Relaxed structures from a DFT study of S on Ta's site at the coherent twin boundary on (112) in Ta (Im-3m)

They can include metastable forms and reference structures, such as a clean host or a free molecule. Learned potentials proposed many of the starting structures, and made any amorphous part.

A guest at one site (STa155), relaxed in r2SCAN with the slip held:
156
Lattice="0 -9.348 0 8.5867 4.674 0 0 0 35.1495" pbc="T T T"
Ta 0.515 -7 0.667
Ta 3.378 -6.997 0.656
Ta 0.516 -2.328 0.661
Ta 3.379 -2.324 0.66
Ta 6.24 -2.322 0.673
Ta 6.241 2.351 0.67
Ta 2.431 -4.664 2.012
Ta 5.293 -4.659 2.014
Ta 8.152 -4.66 2.019
Ta 2.43 0.014 2.011
Ta 5.294 0.013 2.016
Ta 8.156 0.009 2.019
Ta 4.32 2.351 3.349
Ta 1.448 -7.001 3.357
Ta 1.464 -2.334 3.359
Ta 4.335 -2.321 3.373
Ta 7.196 -2.32 3.391
Ta 7.185 2.348 3.359
Ta 0.492 -4.676 4.731
Ta 3.368 -4.657 4.716
Ta 6.221 -4.667 4.716
Ta 0.494 0.007 4.716
Ta 3.362 -0.009 4.713
Ta 6.217 0.011 4.713
Ta 2.419 -7.003 6.009
Ta 2.404 -2.353 6.043
Ta 5.268 -2.32 6.096
Ta 8.14 -2.324 6.144
Ta 8.115 2.337 6.055
Ta 5.235 2.351 6.06
Ta 1.402 -0.054 7.345
Ta 1.41 -4.673 7.363
Ta 4.245 -4.689 7.399
Ta 7.088 -4.739 7.376
Ta 4.222 0.045 7.4
Ta 7.094 0.088 7.364
S 0.166 -7.733 8.692
Ta 3.217 -6.972 8.791
Ta 0.544 -2.396 8.769
Ta 3.429 -2.312 8.764
Ta 6.338 -2.3 8.775
Ta 6.196 2.344 8.798
Ta 4.848 -4.665 10.134
Ta 2.028 -4.631 10.118
Ta 1.991 0.016 10.109
Ta 4.838 0.024 10.126
Ta 7.683 0.04 10.116
Ta 7.644 -4.792 10.165
Ta 0.12 -7.015 11.294
Ta 0.017 -2.366 11.533
Ta 2.888 -2.325 11.523
Ta 5.785 -2.324 11.488
Ta 2.944 -6.987 11.566
Ta 5.753 2.34 11.568
Ta 0.975 -4.704 12.8
Ta 6.694 -4.668 12.848
Ta 3.839 -4.64 12.847
Ta 0.965 0.031 12.793
Ta 3.837 -0.015 12.831
Ta 6.71 -0.018 12.817
Ta 7.685 -2.332 14.142
Ta 1.923 -7.008 14.179
Ta 1.935 -2.335 14.171
Ta 4.814 -2.33 14.175
Ta 4.779 2.335 14.203
Ta 7.659 2.329 14.181
Ta 0.03 -4.68 15.517
Ta 2.89 -4.673 15.529
Ta 5.757 -4.67 15.524
Ta 0.03 0.004 15.51
Ta 2.893 0 15.523
Ta 5.759 -0.013 15.527
Ta 0.972 -7.014 16.863
Ta 3.84 -7.014 16.889
Ta 0.975 -2.34 16.867
Ta 3.835 -2.336 16.881
Ta 6.699 -2.34 16.871
Ta 6.703 2.331 16.866
Ta 1.923 -4.675 18.224
Ta 4.787 -4.674 18.23
Ta 7.645 -4.675 18.225
Ta 1.921 -0.002 18.22
Ta 4.785 -0.006 18.233
Ta 7.645 -0.006 18.226
Ta 0.009 -7.014 19.572
Ta 2.871 -7.013 19.575
Ta 0.009 -2.34 19.571
Ta 2.87 -2.338 19.578
Ta 5.733 -2.34 19.575
Ta 5.734 2.334 19.574
Ta 0.959 -4.676 20.923
Ta 3.822 -4.677 20.929
Ta 6.684 -4.676 20.924
Ta 0.96 -0.002 20.924
Ta 3.822 -0.002 20.929
Ta 6.684 -0.003 20.926
Ta 1.92 -7.012 22.274
Ta 1.918 -2.339 22.277
Ta 4.782 -2.339 22.279
Ta 7.645 -2.339 22.277
Ta 4.782 2.335 22.279
Ta 7.643 2.336 22.275
Ta 0.023 -4.674 23.63
Ta 2.886 -4.674 23.63
Ta 5.748 -4.675 23.632
Ta 0.023 -0.001 23.631
Ta 2.886 0 23.631
Ta 5.748 0 23.633
Ta 0.976 -7.009 24.938
Ta 3.838 -7.009 24.939
Ta 0.977 -2.335 24.938
Ta 3.839 -2.335 24.939
Ta 6.7 -2.336 24.939
Ta 6.701 2.338 24.94
Ta 1.837 -4.67 26.344
Ta 4.7 -4.67 26.346
Ta 7.562 -4.67 26.344
Ta 1.837 0.005 26.344
Ta 4.7 0.005 26.344
Ta 7.562 0.004 26.345
Ta 0.418 -7.004 27.694
Ta 3.282 -7.004 27.693
Ta 0.42 -2.33 27.693
Ta 3.283 -2.33 27.693
Ta 6.144 -2.33 27.694
Ta 6.143 2.344 27.695
Ta 2.433 -4.664 29.094
Ta 5.295 -4.664 29.097
Ta 8.157 -4.666 29.097
Ta 2.433 0.008 29.095
Ta 5.295 0.009 29.096
Ta 8.158 0.009 29.097
Ta 1.484 -7.001 30.405
Ta 1.483 -2.327 30.404
Ta 4.347 -2.326 30.405
Ta 7.209 -2.326 30.406
Ta 4.346 2.348 30.403
Ta 7.207 2.347 30.405
Ta 0.519 -4.663 31.761
Ta 3.382 -4.662 31.758
Ta 6.245 -4.661 31.761
Ta 0.521 0.011 31.762
Ta 3.383 0.012 31.759
Ta 6.245 0.011 31.761
Ta 2.425 -6.999 33.11
Ta 2.425 -2.325 33.109
Ta 5.287 -2.324 33.114
Ta 8.149 -2.325 33.113
Ta 8.149 2.349 33.112
Ta 5.288 2.35 33.112
Ta 1.467 -4.662 34.461
Ta 4.329 -4.658 34.459
Ta 7.19 -4.661 34.463
Ta 1.468 0.012 34.462
Ta 4.33 0.012 34.459
Ta 7.191 0.012 34.463

A guest at one site (STa155), relaxed in r2SCAN with the slip held:
156
Lattice="0 -9.348 0 8.5867 4.674 0 0 0 35.1495" pbc="T T T"
Ta 0.477 -7.01 0.645
Ta 3.338 -7.013 0.661
Ta 0.476 -2.343 0.656
Ta 3.339 -2.336 0.668
Ta 6.202 -2.338 0.663
Ta 6.196 2.319 0.665
Ta 2.399 -4.656 2.006
Ta 5.253 -4.673 2.019
Ta 8.101 -4.676 1.985
Ta 2.381 -0.001 2.013
Ta 5.254 -0.008 2.018
Ta 8.116 -0.007 2.01
Ta 1.444 -6.976 3.327
Ta 4.309 -7.002 3.369
Ta 1.429 -2.339 3.379
Ta 4.303 -2.316 3.391
Ta 7.16 -2.341 3.365
Ta 7.151 2.326 3.35
Ta 0.461 0 4.615
Ta 0.503 -4.669 4.713
Ta 6.247 -4.679 4.727
Ta 3.392 -4.621 4.71
Ta 3.32 0.021 4.697
Ta 6.182 -0.012 4.725
Ta 2.459 -6.908 6.011
Ta 8.153 -2.317 6.031
Ta 8.089 2.251 6.032
Ta 2.372 -2.295 6.133
Ta 5.255 -2.333 6.103
Ta 5.268 2.341 6.085
S 1.492 0.317 6.898
Ta 1.49 -4.672 7.37
Ta 4.391 -4.672 7.377
Ta 7.439 -4.722 7.43
Ta 4.212 -0.016 7.372
Ta 7.177 -0.041 7.367
Ta 0.681 -7.067 8.731
Ta 3.557 -6.952 8.795
Ta 0.653 -2.377 8.766
Ta 3.549 -2.434 8.829
Ta 6.414 -2.378 8.772
Ta 6.385 2.31 8.772
Ta 1.956 -0.035 10.048
Ta 2.008 -4.703 10.12
Ta 4.869 -0.025 10.059
Ta 7.753 -0.033 10.089
Ta 4.865 -4.697 10.18
Ta 7.656 -4.706 10.225
Ta 2.84 -7.07 11.488
Ta 0.001 -7.027 11.478
Ta 2.84 -2.315 11.504
Ta 5.715 -2.337 11.509
Ta 5.709 2.308 11.51
Ta 8.584 2.313 11.49
Ta 0.944 -4.686 12.82
Ta 3.797 -4.684 12.844
Ta 0.963 -0.011 12.793
Ta 3.829 -0.008 12.795
Ta 6.681 -0.011 12.825
Ta 6.661 -4.683 12.852
Ta 1.925 -7.02 14.165
Ta 1.923 -2.337 14.17
Ta 4.785 -2.331 14.184
Ta 7.652 -2.335 14.171
Ta 4.783 2.326 14.184
Ta 7.649 2.326 14.175
Ta 0.02 -4.675 15.526
Ta 2.885 -4.673 15.525
Ta 5.748 -4.673 15.529
Ta 0.026 0.001 15.516
Ta 2.887 0.001 15.517
Ta 5.746 0.001 15.534
Ta 0.981 -7.009 16.874
Ta 3.843 -7.01 16.877
Ta 0.982 -2.332 16.873
Ta 3.844 -2.329 16.878
Ta 6.708 -2.333 16.88
Ta 6.708 2.341 16.88
Ta 1.933 -4.667 18.222
Ta 4.798 -4.667 18.227
Ta 7.66 -4.667 18.228
Ta 1.933 0.007 18.224
Ta 4.796 0.007 18.232
Ta 7.658 0.006 18.23
Ta 0.024 -7.002 19.576
Ta 2.886 -7.002 19.574
Ta 0.024 -2.328 19.577
Ta 2.886 -2.328 19.574
Ta 5.749 -2.328 19.579
Ta 5.749 2.346 19.579
Ta 0.979 -4.664 20.926
Ta 3.84 -4.663 20.926
Ta 6.703 -4.664 20.927
Ta 0.978 0.01 20.926
Ta 3.84 0.01 20.929
Ta 6.704 0.01 20.929
Ta 1.937 -7.001 22.276
Ta 1.937 -2.327 22.276
Ta 4.799 -2.327 22.279
Ta 7.662 -2.327 22.279
Ta 4.799 2.347 22.279
Ta 7.661 2.348 22.279
Ta 0.039 -4.665 23.632
Ta 2.902 -4.665 23.631
Ta 5.764 -4.665 23.634
Ta 0.039 0.009 23.632
Ta 2.901 0.009 23.632
Ta 5.763 0.009 23.634
Ta 0.989 -7.004 24.94
Ta 3.852 -7.004 24.942
Ta 0.989 -2.331 24.94
Ta 3.852 -2.331 24.941
Ta 6.713 -2.33 24.943
Ta 6.713 2.344 24.943
Ta 1.838 -4.671 26.343
Ta 4.701 -4.671 26.345
Ta 7.563 -4.671 26.343
Ta 1.837 0.003 26.342
Ta 4.7 0.003 26.344
Ta 7.562 0.003 26.343
Ta 0.393 -7.012 27.691
Ta 3.254 -7.012 27.691
Ta 0.392 -2.337 27.689
Ta 3.255 -2.338 27.69
Ta 6.117 -2.339 27.693
Ta 6.116 2.336 27.693
Ta 2.394 -4.678 29.097
Ta 5.257 -4.679 29.101
Ta 8.12 -4.679 29.099
Ta 2.398 -0.004 29.095
Ta 5.259 -0.004 29.098
Ta 8.12 -0.004 29.095
Ta 1.443 -7.018 30.403
Ta 1.442 -2.341 30.401
Ta 4.306 -2.342 30.405
Ta 7.167 -2.344 30.405
Ta 4.305 2.329 30.408
Ta 7.167 2.331 30.405
Ta 0.477 -4.679 31.755
Ta 3.34 -4.679 31.758
Ta 6.2 -4.683 31.761
Ta 0.477 -0.008 31.758
Ta 3.339 -0.007 31.76
Ta 6.201 -0.009 31.758
Ta 2.381 -7.016 33.106
Ta 2.38 -2.342 33.107
Ta 5.24 -2.346 33.11
Ta 8.104 -2.344 33.104
Ta 5.239 2.327 33.113
Ta 8.104 2.329 33.107
Ta 1.43 -4.675 34.453
Ta 4.287 -4.677 34.463
Ta 7.147 -4.684 34.465
Ta 1.428 -0.006 34.46
Ta 4.288 -0.009 34.47
Ta 7.153 -0.01 34.459

A guest at one site (STa155), relaxed in r2SCAN with the slip held:
156
Lattice="0 -9.348 0 8.5867 4.674 0 0 0 35.1495" pbc="T T T"
Ta 0.498 -7.021 0.649
Ta 3.353 -7.023 0.652
Ta 0.5 -2.346 0.657
Ta 3.36 -2.34 0.664
Ta 6.221 -2.348 0.671
Ta 6.223 2.32 0.654
Ta 2.407 -4.677 2.009
Ta 5.271 -4.679 2.014
Ta 8.132 -4.682 1.992
Ta 2.407 0 2.037
Ta 5.27 -0.013 2.025
Ta 8.123 -0.014 1.991
Ta 1.453 -7.019 3.336
Ta 4.343 2.327 3.31
Ta 7.189 -2.35 3.374
Ta 1.456 -2.334 3.355
Ta 4.326 -2.325 3.367
Ta 7.169 2.323 3.352
Ta 6.197 -4.701 4.717
Ta 0.445 -4.622 4.665
Ta 3.376 -4.637 4.683
Ta 0.449 -0.056 4.667
Ta 6.195 -0.005 4.728
Ta 3.359 0.019 4.773
S 1.986 -6.446 5.738
Ta 5.261 -2.365 6.064
Ta 8.127 -2.353 6.066
Ta 2.397 -2.322 6.061
Ta 5.214 2.296 6.082
Ta 8.107 2.335 6.066
Ta 1.508 0.018 7.32
Ta 4.313 -4.671 7.395
Ta 7.192 -4.686 7.363
Ta 1.428 -4.632 7.372
Ta 4.374 -0.057 7.427
Ta 7.194 -0.008 7.373
Ta 0.567 -7.023 8.808
Ta 3.464 -7.037 8.753
Ta 3.459 -2.362 8.784
Ta 6.341 -2.366 8.785
Ta 0.591 -2.314 8.772
Ta 6.307 2.331 8.76
Ta 2.026 -4.691 10.104
Ta 4.89 -4.691 10.12
Ta 7.748 -4.679 10.131
Ta 2.022 -0.004 10.096
Ta 4.885 -0.013 10.142
Ta 7.749 0.011 10.127
Ta 0.019 -7.01 11.519
Ta 2.885 -7.02 11.498
Ta 0.011 -2.34 11.53
Ta 2.87 -2.34 11.526
Ta 5.731 -2.346 11.534
Ta 5.744 2.333 11.525
Ta 0.969 -4.672 12.827
Ta 3.827 -4.682 12.828
Ta 6.689 -4.674 12.84
Ta 0.967 -0.002 12.826
Ta 3.826 -0.002 12.833
Ta 6.689 0 12.84
Ta 1.935 -7.012 14.174
Ta 1.933 -2.339 14.185
Ta 4.793 -2.338 14.188
Ta 7.659 -2.337 14.187
Ta 4.791 2.337 14.185
Ta 7.653 2.339 14.189
Ta 0.024 -4.673 15.534
Ta 2.885 -4.676 15.535
Ta 5.748 -4.673 15.538
Ta 0.024 0.002 15.535
Ta 2.886 0.001 15.536
Ta 5.748 0.001 15.538
Ta 0.976 -7.009 16.881
Ta 3.837 -7.009 16.884
Ta 0.977 -2.336 16.884
Ta 3.839 -2.336 16.884
Ta 6.702 -2.334 16.887
Ta 6.701 2.34 16.889
Ta 1.924 -4.672 18.233
Ta 4.786 -4.672 18.235
Ta 7.649 -4.671 18.235
Ta 1.924 0.002 18.232
Ta 4.787 0.003 18.234
Ta 7.649 0.004 18.234
Ta 0.01 -7.008 19.583
Ta 2.872 -7.008 19.584
Ta 0.011 -2.334 19.585
Ta 2.872 -2.334 19.584
Ta 5.735 -2.334 19.585
Ta 5.735 2.341 19.587
Ta 0.964 -4.671 20.933
Ta 3.826 -4.671 20.935
Ta 6.688 -4.671 20.935
Ta 0.964 0.004 20.933
Ta 3.826 0.003 20.934
Ta 6.688 0.003 20.935
Ta 1.923 -7.009 22.283
Ta 1.923 -2.334 22.282
Ta 4.786 -2.334 22.284
Ta 7.647 -2.334 22.284
Ta 4.784 2.34 22.284
Ta 7.647 2.34 22.283
Ta 0.025 -4.672 23.638
Ta 2.888 -4.673 23.638
Ta 5.751 -4.673 23.638
Ta 0.026 0.002 23.637
Ta 2.889 0.002 23.637
Ta 5.751 0.002 23.639
Ta 0.977 -7.01 24.944
Ta 3.84 -7.011 24.945
Ta 0.978 -2.338 24.943
Ta 3.84 -2.337 24.944
Ta 6.702 -2.337 24.945
Ta 6.703 2.337 24.945
Ta 1.835 -4.676 26.349
Ta 4.698 -4.677 26.349
Ta 7.559 -4.676 26.347
Ta 1.833 -0.002 26.347
Ta 4.696 -0.002 26.349
Ta 7.559 -0.003 26.349
Ta 0.411 -7.016 27.697
Ta 3.273 -7.016 27.698
Ta 0.41 -2.341 27.693
Ta 3.273 -2.342 27.696
Ta 6.136 -2.342 27.699
Ta 6.134 2.332 27.696
Ta 2.419 -4.681 29.099
Ta 5.28 -4.682 29.1
Ta 8.143 -4.681 29.098
Ta 2.419 -0.006 29.096
Ta 5.281 -0.007 29.098
Ta 8.144 -0.006 29.098
Ta 1.47 -7.019 30.405
Ta 1.468 -2.344 30.402
Ta 4.331 -2.344 30.407
Ta 7.194 -2.346 30.408
Ta 4.333 2.328 30.409
Ta 7.194 2.329 30.405
Ta 0.504 -4.682 31.756
Ta 3.369 -4.681 31.761
Ta 6.229 -4.683 31.759
Ta 0.504 -0.008 31.759
Ta 3.367 -0.009 31.759
Ta 6.227 -0.011 31.757
Ta 2.41 -7.02 33.111
Ta 2.409 -2.342 33.106
Ta 5.267 -2.346 33.109
Ta 8.13 -2.348 33.112
Ta 5.273 2.326 33.112
Ta 8.133 2.327 33.112
Ta 1.455 -4.679 34.456
Ta 4.318 -4.683 34.462
Ta 7.179 -4.688 34.461
Ta 1.456 -0.007 34.464
Ta 4.316 -0.011 34.463
Ta 7.179 -0.011 34.454

A guest at one site (STa155), relaxed in r2SCAN with the slip held:
156
Lattice="0 -9.348 0 8.5867 4.674 0 0 0 35.1495" pbc="T T T"
Ta 0.452 -6.965 0.626
Ta 0.444 -2.391 0.619
Ta 3.376 -2.371 0.64
Ta 3.356 -7.036 0.728
Ta 6.196 -2.317 0.67
Ta 6.189 2.34 0.676
S 1.981 -0.55 1.67
Ta 2.421 -4.684 2.011
Ta 8.127 -4.657 2.008
Ta 5.279 -4.65 1.998
Ta 5.222 0.046 2.021
Ta 8.126 0.005 2.014
Ta 1.515 -7.024 3.325
Ta 7.217 -2.32 3.345
Ta 4.399 -6.927 3.411
Ta 1.458 -2.35 3.363
Ta 4.366 -2.353 3.38
Ta 7.219 2.352 3.351
Ta 0.513 -4.679 4.7
Ta 3.374 -4.644 4.715
Ta 6.255 -4.64 4.715
Ta 0.494 0.016 4.748
Ta 3.375 0.045 4.66
Ta 6.219 0.025 4.682
Ta 2.42 -6.997 6.031
Ta 2.414 -2.311 6.037
Ta 8.137 -2.321 6.048
Ta 5.273 -2.312 6.057
Ta 8.142 2.347 6.056
Ta 5.285 2.361 6.076
Ta 4.315 0.022 7.347
Ta 1.453 -4.665 7.358
Ta 4.317 -4.654 7.364
Ta 7.187 -4.656 7.375
Ta 1.472 0.015 7.36
Ta 7.179 0.014 7.352
Ta 0.59 -7.001 8.76
Ta 3.451 -7.002 8.76
Ta 0.592 -2.329 8.762
Ta 3.452 -2.325 8.761
Ta 6.314 -2.324 8.766
Ta 6.318 2.348 8.768
Ta 2.024 -4.668 10.115
Ta 4.886 -4.665 10.112
Ta 7.745 -4.666 10.118
Ta 2.018 0.007 10.107
Ta 4.886 0.007 10.111
Ta 7.749 0.006 10.109
Ta 0.015 -7.004 11.516
Ta 2.877 -7.007 11.515
Ta 0.014 -2.333 11.515
Ta 2.877 -2.331 11.513
Ta 5.738 -2.331 11.518
Ta 5.739 2.342 11.519
Ta 0.965 -4.67 12.824
Ta 3.827 -4.671 12.824
Ta 6.689 -4.67 12.827
Ta 0.966 0.004 12.822
Ta 3.828 0.004 12.821
Ta 6.69 0.003 12.823
Ta 1.929 -7.009 14.177
Ta 1.929 -2.335 14.177
Ta 4.791 -2.335 14.178
Ta 7.653 -2.335 14.178
Ta 4.791 2.338 14.178
Ta 7.653 2.338 14.178
Ta 0.024 -4.674 15.528
Ta 2.886 -4.674 15.528
Ta 5.749 -4.674 15.528
Ta 0.025 0 15.528
Ta 2.887 0 15.528
Ta 5.749 0 15.529
Ta 0.978 -7.013 16.878
Ta 3.84 -7.012 16.878
Ta 0.978 -2.338 16.877
Ta 3.84 -2.338 16.877
Ta 6.703 -2.338 16.878
Ta 6.702 2.336 16.878
Ta 1.926 -4.676 18.228
Ta 4.788 -4.676 18.228
Ta 7.65 -4.676 18.229
Ta 1.926 -0.002 18.228
Ta 4.788 -0.002 18.229
Ta 7.65 -0.002 18.228
Ta 0.012 -7.013 19.579
Ta 2.874 -7.014 19.579
Ta 0.012 -2.339 19.579
Ta 2.874 -2.339 19.579
Ta 5.737 -2.34 19.579
Ta 5.737 2.335 19.579
Ta 0.966 -4.676 20.928
Ta 3.828 -4.677 20.929
Ta 6.69 -4.677 20.929
Ta 0.966 -0.003 20.929
Ta 3.828 -0.003 20.929
Ta 6.69 -0.002 20.928
Ta 1.924 -7.014 22.278
Ta 1.924 -2.34 22.279
Ta 4.786 -2.34 22.278
Ta 7.648 -2.34 22.278
Ta 4.786 2.334 22.278
Ta 7.648 2.334 22.278
Ta 0.027 -4.677 23.633
Ta 2.889 -4.677 23.633
Ta 5.75 -4.677 23.633
Ta 0.026 -0.002 23.634
Ta 2.888 -0.002 23.633
Ta 5.751 -0.002 23.632
Ta 0.976 -7.014 24.941
Ta 3.839 -7.014 24.94
Ta 0.976 -2.339 24.941
Ta 3.838 -2.339 24.941
Ta 6.7 -2.339 24.94
Ta 6.701 2.335 24.939
Ta 1.83 -4.676 26.343
Ta 4.693 -4.676 26.345
Ta 7.558 -4.675 26.347
Ta 1.835 -0.002 26.344
Ta 4.695 -0.002 26.344
Ta 7.556 -0.001 26.342
Ta 0.405 -7.012 27.693
Ta 3.266 -7.011 27.692
Ta 0.407 -2.338 27.692
Ta 3.269 -2.338 27.694
Ta 6.13 -2.337 27.691
Ta 6.13 2.339 27.688
Ta 2.411 -4.676 29.091
Ta 5.272 -4.673 29.096
Ta 8.136 -4.671 29.1
Ta 2.414 0.001 29.098
Ta 5.277 0.004 29.096
Ta 8.139 0.002 29.096
Ta 1.463 -7.01 30.407
Ta 1.464 -2.338 30.401
Ta 4.326 -2.335 30.405
Ta 7.187 -2.331 30.404
Ta 4.323 2.338 30.406
Ta 7.187 2.339 30.397
Ta 0.492 0.004 31.747
Ta 0.495 -4.673 31.756
Ta 3.354 -4.677 31.762
Ta 6.213 -4.67 31.763
Ta 3.35 0.004 31.754
Ta 6.221 0.008 31.753
Ta 2.393 -7.017 33.137
Ta 2.395 -2.342 33.108
Ta 5.259 -2.338 33.113
Ta 8.118 -2.332 33.096
Ta 5.255 2.339 33.12
Ta 8.111 2.339 33.091
Ta 1.435 0 34.423
Ta 4.33 0.003 34.416
Ta 1.444 -4.685 34.458
Ta 4.31 -4.693 34.463
Ta 7.169 -4.668 34.462
Ta 7.154 0.008 34.457

A guest at one site (STa155), relaxed in r2SCAN with the slip held:
156
Lattice="0 -9.348 0 8.5867 4.674 0 0 0 35.1495" pbc="T T T"
S 0.075 -7.527 0.278
Ta 3.37 -2.32 0.644
Ta 3.31 -6.976 0.682
Ta 0.511 -2.348 0.661
Ta 6.216 -2.324 0.658
Ta 6.214 2.343 0.662
Ta 5.321 -4.658 1.999
Ta 8.156 -4.667 2.001
Ta 2.475 -0.031 2.031
Ta 5.318 0.017 1.995
Ta 8.202 -0.019 1.981
Ta 2.499 -4.583 2.056
Ta 1.472 -6.961 3.284
Ta 4.322 -6.986 3.338
Ta 7.202 2.338 3.347
Ta 1.468 -2.307 3.37
Ta 4.351 -2.305 3.364
Ta 7.177 -2.32 3.401
Ta 0.528 -4.658 4.676
Ta 3.394 -4.654 4.726
Ta 6.25 -4.66 4.699
Ta 0.521 0.031 4.673
Ta 3.385 0.028 4.71
Ta 6.246 0.018 4.694
Ta 2.412 -6.989 6.033
Ta 5.276 2.354 6.046
Ta 8.141 2.353 6.045
Ta 2.415 -2.315 6.054
Ta 5.284 -2.317 6.068
Ta 8.151 -2.318 6.051
Ta 1.459 -4.66 7.354
Ta 4.324 -4.658 7.365
Ta 7.185 -4.658 7.355
Ta 1.458 0.015 7.353
Ta 4.318 0.017 7.364
Ta 7.182 0.012 7.354
Ta 0.602 -7 8.758
Ta 3.465 -6.997 8.759
Ta 0.597 -2.326 8.762
Ta 3.456 -2.323 8.76
Ta 6.323 -2.326 8.77
Ta 6.327 2.347 8.762
Ta 2.023 -4.665 10.112
Ta 4.884 -4.665 10.114
Ta 7.747 -4.665 10.109
Ta 2.023 0.01 10.111
Ta 4.884 0.01 10.114
Ta 7.747 0.007 10.109
Ta 0.015 -7.004 11.511
Ta 2.878 -7.004 11.512
Ta 0.015 -2.331 11.511
Ta 2.876 -2.33 11.514
Ta 5.74 -2.33 11.516
Ta 5.74 2.344 11.512
Ta 0.965 -4.67 12.821
Ta 3.826 -4.669 12.822
Ta 6.69 -4.67 12.821
Ta 0.964 0.005 12.82
Ta 3.826 0.005 12.822
Ta 6.689 0.005 12.821
Ta 1.929 -7.008 14.176
Ta 1.928 -2.335 14.176
Ta 4.79 -2.335 14.177
Ta 7.654 -2.335 14.176
Ta 4.791 2.339 14.176
Ta 7.654 2.339 14.175
Ta 0.024 -4.674 15.526
Ta 2.886 -4.673 15.527
Ta 5.748 -4.673 15.526
Ta 0.024 0 15.526
Ta 2.886 0.001 15.526
Ta 5.748 0 15.526
Ta 0.977 -7.012 16.876
Ta 3.839 -7.012 16.876
Ta 0.977 -2.338 16.875
Ta 3.839 -2.338 16.876
Ta 6.701 -2.338 16.876
Ta 6.701 2.336 16.875
Ta 1.926 -4.676 18.227
Ta 4.788 -4.676 18.226
Ta 7.651 -4.676 18.226
Ta 1.926 -0.002 18.227
Ta 4.788 -0.002 18.226
Ta 7.65 -0.002 18.225
Ta 0.012 -7.014 19.577
Ta 2.875 -7.013 19.577
Ta 0.013 -2.34 19.576
Ta 2.875 -2.339 19.578
Ta 5.737 -2.339 19.577
Ta 5.737 2.335 19.576
Ta 0.966 -4.677 20.926
Ta 3.828 -4.677 20.927
Ta 6.691 -4.677 20.926
Ta 0.965 -0.003 20.926
Ta 3.828 -0.003 20.927
Ta 6.69 -0.003 20.925
Ta 1.924 -7.015 22.277
Ta 1.923 -2.341 22.277
Ta 4.785 -2.34 22.277
Ta 7.648 -2.34 22.276
Ta 4.786 2.333 22.276
Ta 7.648 2.333 22.275
Ta 0.027 -4.678 23.63
Ta 2.889 -4.678 23.632
Ta 5.751 -4.678 23.631
Ta 0.026 -0.004 23.63
Ta 2.888 -0.004 23.633
Ta 5.751 -0.004 23.631
Ta 0.976 -7.016 24.94
Ta 3.839 -7.016 24.939
Ta 0.977 -2.34 24.939
Ta 3.838 -2.34 24.942
Ta 6.7 -2.341 24.938
Ta 6.702 2.332 24.938
Ta 1.832 -4.678 26.342
Ta 4.692 -4.676 26.341
Ta 7.556 -4.679 26.338
Ta 1.834 -0.004 26.344
Ta 4.697 -0.001 26.343
Ta 7.558 -0.004 26.337
Ta 0.403 -7.015 27.692
Ta 3.263 -7.012 27.696
Ta 0.396 -2.343 27.686
Ta 3.255 -2.339 27.69
Ta 6.122 -2.338 27.692
Ta 6.124 2.334 27.693
Ta 2.4 -4.678 29.098
Ta 5.265 -4.679 29.089
Ta 8.128 -4.682 29.088
Ta 2.403 0.001 29.099
Ta 5.264 0.003 29.098
Ta 8.128 -0.004 29.095
Ta 1.443 -7.01 30.402
Ta 1.446 -2.346 30.403
Ta 4.303 -2.338 30.406
Ta 7.164 -2.34 30.383
Ta 4.315 2.341 30.404
Ta 7.176 2.334 30.402
Ta 6.195 -4.679 31.741
Ta 0.48 -0.012 31.749
Ta 6.201 0.003 31.746
Ta 0.479 -4.68 31.781
Ta 3.342 -4.68 31.771
Ta 3.345 -0.003 31.765
Ta 8.095 -2.344 33.047
Ta 2.406 -7.013 33.075
Ta 2.396 -2.36 33.111
Ta 5.248 -2.335 33.105
Ta 5.24 2.342 33.109
Ta 8.119 2.325 33.107
Ta 7.119 -4.727 34.416
Ta 1.462 -0.038 34.438
Ta 7.126 0.041 34.427
Ta 1.435 -4.703 34.523
Ta 4.27 -4.677 34.479
Ta 4.281 0.014 34.473
